Relaxed structures: P21/m HfSe3(001) on I-42d CuAlS2(110)

2 cells of HfSe3(001) on 1 of CuAlS2(110), with [1-10] along [1-11]; the film is strained by +0.2% and −2.9% in the plane and +1.1% along its normal. The learned potential PET-MAD placed the film on the substrate, for up to three pairs of terminations. DFT then relaxed up to 6 Å on each side of the interface, with the rest of the substrate held and the rest of the film rigid, and the same atoms of each slab alone.

The interface (10 Al, 10 Cu, 12 Hf, 20 S and 36 Se atoms), relaxed in r2SCAN+rVV10:
88
Lattice="6.4192 0 0 -2.0808 6.0726 0 0 0 60.48" pbc="T T F"
S -0.998 5.329 7.754
S 3.221 2.352 8.127
Cu 2.865 0.174 8.665
Al 5.089 3.421 8.676
Cu -1.885 5.835 9.775
S 0.036 2.184 9.936
Al 2.129 3.019 9.957
S 2.254 5.283 10.027
Al 3.233 0.011 11.823
S 3.211 2.269 11.822
Cu 5.379 3.022 11.782
S -0.983 5.323 11.851
Al 0 0 13.695
S 0.008 2.257 13.719
Cu 2.169 3.036 13.695
S 2.205 5.333 13.67
S -1.033 5.293 15.536
Cu 3.21 0 15.561
S 3.246 2.297 15.585
Al -1.04 3.036 15.561
Cu 0 0 17.426
S 0.036 2.297 17.402
Al 2.169 3.036 17.426
S 2.177 5.293 17.451
Al 3.21 0 19.292
S 3.217 2.257 19.267
Cu -1.04 3.036 19.292
S -1.004 5.333 19.317
S 2.211 5.309 21.12
Al 0.004 0.005 21.162
S 0.007 2.26 21.169
Cu 2.191 3.002 21.2
Al -1.032 3.014 23.04
S -0.994 5.285 22.987
Cu 1.179 6.008 23.037
S 3.252 2.267 23.11
Cu 6.303 0.063 24.686
Al 2.079 3.206 24.812
S 0.026 2.323 24.864
S 2.159 5.373 24.93
Se 2.505 2.801 27.381
Se -1.736 5.841 27.412
Se 4.557 1.352 27.624
Se 0.303 4.397 27.611
Hf 2.432 0.556 29.076
Hf 4.616 3.62 29.07
Se 0.317 2.088 30.122
Se 2.483 5.119 30.124
Se 3.515 2.091 31.058
Se -0.731 5.121 31.07
Hf 5.647 0.565 32.091
Hf 1.397 3.601 32.091
Se 1.229 1.333 33.708
Se -0.583 2.831 33.722
Se 3.398 4.37 33.708
Se 1.586 5.867 33.722
Se 5.401 0.632 36.996
Se 3.6 2.139 36.992
Se 1.151 3.668 36.996
Se -0.65 5.175 36.992
Hf -0.834 2.901 38.623
Hf 1.335 5.937 38.623
Se 1.29 1.386 39.636
Se 3.459 4.423 39.636
Se 4.495 1.387 40.593
Se 0.245 4.424 40.593
Hf 2.37 2.906 41.609
Hf -1.88 5.942 41.609
Se 2.202 0.638 43.226
Se 0.39 2.136 43.24
Se 4.371 3.674 43.226
Se 2.559 5.172 43.24
Se 4.573 1.444 46.51
Se 2.124 2.973 46.514
Se 0.323 4.48 46.51
Se 4.293 6.009 46.514
Hf 0.139 2.206 48.141
Hf 2.308 5.242 48.141
Se 2.264 0.691 49.161
Se 4.433 3.727 49.161
Se 5.473 0.688 50.108
Se 1.223 3.725 50.108
Hf 3.351 2.206 51.144
Hf -0.899 5.242 51.144
Se 3.239 0.004 52.74
Se 1.306 1.371 52.749
Se -1.011 3.04 52.74
Se 3.476 4.407 52.749

The strained slab of P21/m HfSe3(001) alone (12 Hf and 36 Se atoms), relaxed in r2SCAN+rVV10:
48
Lattice="6.4192 0 0 -2.0808 6.0726 0 0 0 38.4" pbc="T T F"
Se 4.447 1.4 6.568
Se 2.533 2.769 6.576
Se 0.197 4.436 6.568
Se -1.717 5.806 6.576
Hf 2.408 0.565 8.186
Hf 4.577 3.601 8.186
Se 0.282 2.083 9.204
Se 2.451 5.12 9.204
Se 3.492 2.083 10.159
Se -0.758 5.119 10.159
Hf 5.615 0.564 11.175
Hf 1.365 3.6 11.175
Se 1.197 1.333 12.792
Se -0.615 2.83 12.806
Se 3.366 4.369 12.792
Se 1.554 5.867 12.806
Se 5.369 0.631 16.08
Se 3.568 2.138 16.076
Se 1.119 3.667 16.08
Se -0.682 5.174 16.076
Hf -0.866 2.9 17.707
Hf 1.303 5.936 17.707
Se 1.258 1.385 18.72
Se 3.427 4.422 18.72
Se 4.463 1.386 19.677
Se 0.213 4.423 19.677
Hf 2.338 2.905 20.693
Hf -1.912 5.941 20.693
Se 2.17 0.637 22.31
Se 0.358 2.135 22.325
Se 4.339 3.674 22.31
Se 2.527 5.171 22.325
Se 4.541 1.443 25.594
Se 2.092 2.972 25.599
Se 0.291 4.479 25.594
Se 4.261 6.008 25.599
Hf 0.107 2.205 27.225
Hf 2.277 5.241 27.225
Se 2.232 0.69 28.245
Se 4.401 3.726 28.245
Se 5.441 0.688 29.192
Se 1.191 3.724 29.192
Hf 3.319 2.205 30.228
Hf -0.931 5.241 30.228
Se 3.207 0.003 31.824
Se 1.274 1.37 31.833
Se 5.376 3.039 31.824
Se 3.444 4.406 31.833
